Relaxed structures: Fm-3m Ag(100) on I-42m Cu2ZnGeSe4(001)

4 cells of Ag(100) on 1 of Cu2ZnGeSe4(001), with [01-1] along [100]; the film is strained by −3.7% and −3.7% in the plane and +4.8% along its normal. The learned potential PET-MAD placed the film on the substrate, for up to three pairs of terminations. DFT then relaxed up to 6 Å on each side of the interface, with the rest of the substrate held and the rest of the film rigid, and the same atoms of each slab alone.

The interface (Ag24Cu8Ge4Se16Zn4), relaxed in r2SCAN+rVV10:
56
Lattice="5.5615 0 0 0 5.5615 0 0 0 48" pbc="T T F"
Cu 2.776 0.016 7.385
Se 4.402 1.509 7.574
Se 1.171 4.062 7.574
Zn 2.779 2.779 8.986
Ge 5.56 5.56 9.046
Se 1.375 1.36 10.483
Se 4.185 4.201 10.483
Cu 2.781 0 11.825
Cu 0 2.781 11.825
Se 4.144 1.417 13.17
Se 1.417 4.144 13.17
Zn 0 0 14.609
Ge 2.781 2.781 14.609
Se 1.417 1.417 16.049
Se 4.144 4.144 16.049
Cu 2.781 0 17.393
Cu 0 2.781 17.393
Se 4.198 1.363 18.738
Se 1.363 4.198 18.738
Ge 0 0 20.177
Zn 2.781 2.781 20.177
Se 1.363 1.363 21.617
Se 4.198 4.198 21.617
Cu 0.005 2.785 22.946
Cu 2.784 0.003 22.965
Se 4.168 1.416 24.286
Se 1.404 4.151 24.29
Ge 2.789 2.784 25.723
Zn 0.003 0.004 25.755
Se 1.539 1.313 27.186
Se 4.034 4.26 27.19
Cu 0.037 2.818 28.167
Ag 4.223 1.393 29.992
Ag 1.446 1.474 29.994
Ag 4.235 4.187 30
Ag 1.456 4.263 29.975
Ag 0.063 0.049 32.116
Ag 2.841 0.048 32.101
Ag 0.064 2.83 32.114
Ag 2.843 2.829 32.114
Ag 1.454 1.44 34.243
Ag 4.236 4.221 34.242
Ag 4.236 1.44 34.273
Ag 1.454 4.221 34.273
Ag 0.065 0.05 36.412
Ag 2.846 0.05 36.412
Ag 0.065 2.83 36.412
Ag 2.846 2.83 36.412
Ag 1.448 1.433 38.554
Ag 4.229 1.433 38.554
Ag 1.448 4.214 38.554
Ag 4.229 4.214 38.554
Ag 0.057 0.044 40.671
Ag 2.838 0.044 40.671
Ag 0.057 2.825 40.671
Ag 2.838 2.825 40.671

The strained slab of Fm-3m Ag(100) alone (Ag24), relaxed in r2SCAN+rVV10:
24
Lattice="5.5615 0 0 0 5.5615 0 0 0 24" pbc="T T F"
Ag 1.465 1.444 6.671
Ag 4.246 1.444 6.671
Ag 1.465 4.225 6.671
Ag 4.246 4.225 6.671
Ag 0.076 0.053 8.789
Ag 2.856 0.053 8.789
Ag 0.076 2.833 8.789
Ag 2.856 2.833 8.789
Ag 1.467 1.444 10.93
Ag 4.248 1.444 10.93
Ag 1.467 4.224 10.93
Ag 4.248 4.224 10.93
Ag 0.079 0.054 13.07
Ag 2.86 0.054 13.07
Ag 0.079 2.835 13.07
Ag 2.86 2.835 13.07
Ag 1.463 1.438 15.212
Ag 4.243 1.438 15.212
Ag 1.463 4.218 15.212
Ag 4.243 4.218 15.212
Ag 0.072 0.049 17.329
Ag 2.852 0.049 17.329
Ag 0.072 2.829 17.329
Ag 2.852 2.829 17.329
